Relaxed structures from a DFT study of the fcc Rh(111) / 4 atomic planes of rock-salt TiN(001) / fcc Rh(111) junction

They can include metastable forms and reference structures, such as a clean host or a free molecule. Learned potentials proposed many of the starting structures, and made any amorphous part.

One of the parted halves (Rh80), relaxed in r2SCAN with the first 32 atoms held:
80
Lattice="9.6145 0 0 2.9341 10.3556 0 0 0 42" pbc="T T F"
Rh 6.954 0.235 32.839
Rh 9.541 0.882 32.839
Rh 2.514 1.529 32.839
Rh 5.101 2.177 32.839
Rh 7.688 2.824 32.839
Rh 10.275 3.471 32.839
Rh 3.247 4.118 32.839
Rh 5.834 4.765 32.839
Rh 8.421 5.413 32.839
Rh 11.008 6.06 32.839
Rh 3.981 6.707 32.839
Rh 6.568 7.354 32.839
Rh 9.155 8.002 32.839
Rh 11.742 8.649 32.839
Rh 4.714 9.296 32.839
Rh 7.301 9.943 32.839
Rh 2.884 0.024 35.037
Rh 5.471 0.671 35.037
Rh 8.058 1.318 35.037
Rh 1.031 1.966 35.037
Rh 3.618 2.613 35.037
Rh 6.205 3.26 35.037
Rh 8.792 3.907 35.037
Rh 1.764 4.555 35.037
Rh 4.351 5.202 35.037
Rh 6.938 5.849 35.037
Rh 9.525 6.496 35.037
Rh 2.498 7.143 35.037
Rh 5.085 7.791 35.037
Rh 7.672 8.438 35.037
Rh 10.259 9.085 35.037
Rh 3.231 9.732 35.037
Rh 6.963 0.221 26.304
Rh 9.55 0.868 26.304
Rh 2.522 1.515 26.304
Rh 5.109 2.163 26.304
Rh 7.697 2.81 26.304
Rh 10.283 3.457 26.305
Rh 3.256 4.104 26.304
Rh 5.843 4.752 26.304
Rh 8.43 5.399 26.304
Rh 11.017 6.046 26.304
Rh 3.989 6.693 26.304
Rh 6.576 7.341 26.305
Rh 9.163 7.988 26.305
Rh 11.751 8.635 26.304
Rh 4.723 9.282 26.305
Rh 7.31 9.929 26.305
Rh 2.893 0.009 28.46
Rh 5.48 0.657 28.46
Rh 8.067 1.304 28.46
Rh 1.039 1.951 28.46
Rh 3.626 2.598 28.46
Rh 6.213 3.245 28.46
Rh 8.8 3.893 28.46
Rh 1.773 4.54 28.46
Rh 4.36 5.187 28.46
Rh 6.947 5.834 28.46
Rh 9.534 6.482 28.46
Rh 2.506 7.129 28.46
Rh 5.093 7.776 28.46
Rh 7.68 8.423 28.46
Rh 10.267 9.071 28.46
Rh 3.24 9.718 28.46
Rh 1.41 0.446 30.652
Rh 3.997 1.093 30.652
Rh 6.584 1.74 30.652
Rh 9.171 2.388 30.652
Rh 2.143 3.035 30.652
Rh 4.73 3.682 30.652
Rh 7.317 4.329 30.652
Rh 9.904 4.976 30.652
Rh 2.877 5.624 30.652
Rh 5.464 6.271 30.652
Rh 8.05 6.918 30.652
Rh 10.638 7.565 30.652
Rh 3.61 8.213 30.652
Rh 6.197 8.86 30.652
Rh 8.784 9.507 30.652
Rh 11.371 10.154 30.652

One of the parted halves (Rh80, net moment 12.9 μB), relaxed in r2SCAN with the first 32 atoms held:
80
Lattice="9.6145 0 0 2.9341 10.3556 0 0 0 42" pbc="T T F"
Rh 6.954 0.235 32.839
Rh 9.541 0.882 32.839
Rh 2.514 1.529 32.839
Rh 5.101 2.177 32.839
Rh 7.688 2.824 32.839
Rh 10.275 3.471 32.839
Rh 3.247 4.118 32.839
Rh 5.834 4.765 32.839
Rh 8.421 5.413 32.839
Rh 11.008 6.06 32.839
Rh 3.981 6.707 32.839
Rh 6.568 7.354 32.839
Rh 9.155 8.002 32.839
Rh 11.742 8.649 32.839
Rh 4.714 9.296 32.839
Rh 7.301 9.943 32.839
Rh 2.884 0.024 35.037
Rh 5.471 0.671 35.037
Rh 8.058 1.318 35.037
Rh 1.031 1.966 35.037
Rh 3.618 2.613 35.037
Rh 6.205 3.26 35.037
Rh 8.792 3.907 35.037
Rh 1.764 4.555 35.037
Rh 4.351 5.202 35.037
Rh 6.938 5.849 35.037
Rh 9.525 6.496 35.037
Rh 2.498 7.143 35.037
Rh 5.085 7.791 35.037
Rh 7.672 8.438 35.037
Rh 10.259 9.085 35.037
Rh 3.231 9.732 35.037
Rh 6.964 0.221 26.302
Rh 9.55 0.868 26.302
Rh 2.523 1.516 26.302
Rh 5.11 2.163 26.302
Rh 7.697 2.81 26.302
Rh 10.284 3.457 26.302
Rh 3.256 4.105 26.301
Rh 5.843 4.752 26.302
Rh 8.43 5.399 26.302
Rh 11.017 6.046 26.302
Rh 3.99 6.693 26.301
Rh 6.577 7.341 26.302
Rh 9.164 7.988 26.302
Rh 11.751 8.635 26.302
Rh 4.723 9.282 26.302
Rh 7.31 9.929 26.302
Rh 2.893 0.01 28.459
Rh 5.48 0.657 28.459
Rh 8.067 1.304 28.459
Rh 1.04 1.951 28.459
Rh 3.627 2.599 28.459
Rh 6.213 3.246 28.459
Rh 8.801 3.893 28.459
Rh 1.773 4.54 28.459
Rh 4.36 5.187 28.459
Rh 6.947 5.834 28.459
Rh 9.534 6.482 28.459
Rh 2.507 7.129 28.459
Rh 5.094 7.776 28.459
Rh 7.681 8.423 28.459
Rh 10.268 9.071 28.459
Rh 3.24 9.718 28.459
Rh 1.41 0.446 30.651
Rh 3.997 1.093 30.651
Rh 6.584 1.74 30.651
Rh 9.171 2.388 30.651
Rh 2.143 3.035 30.651
Rh 4.73 3.682 30.651
Rh 7.317 4.329 30.651
Rh 9.904 4.976 30.651
Rh 2.877 5.624 30.651
Rh 5.464 6.271 30.651
Rh 8.051 6.918 30.651
Rh 10.638 7.565 30.651
Rh 3.61 8.213 30.651
Rh 6.197 8.86 30.651
Rh 8.784 9.507 30.651
Rh 11.371 10.154 30.651
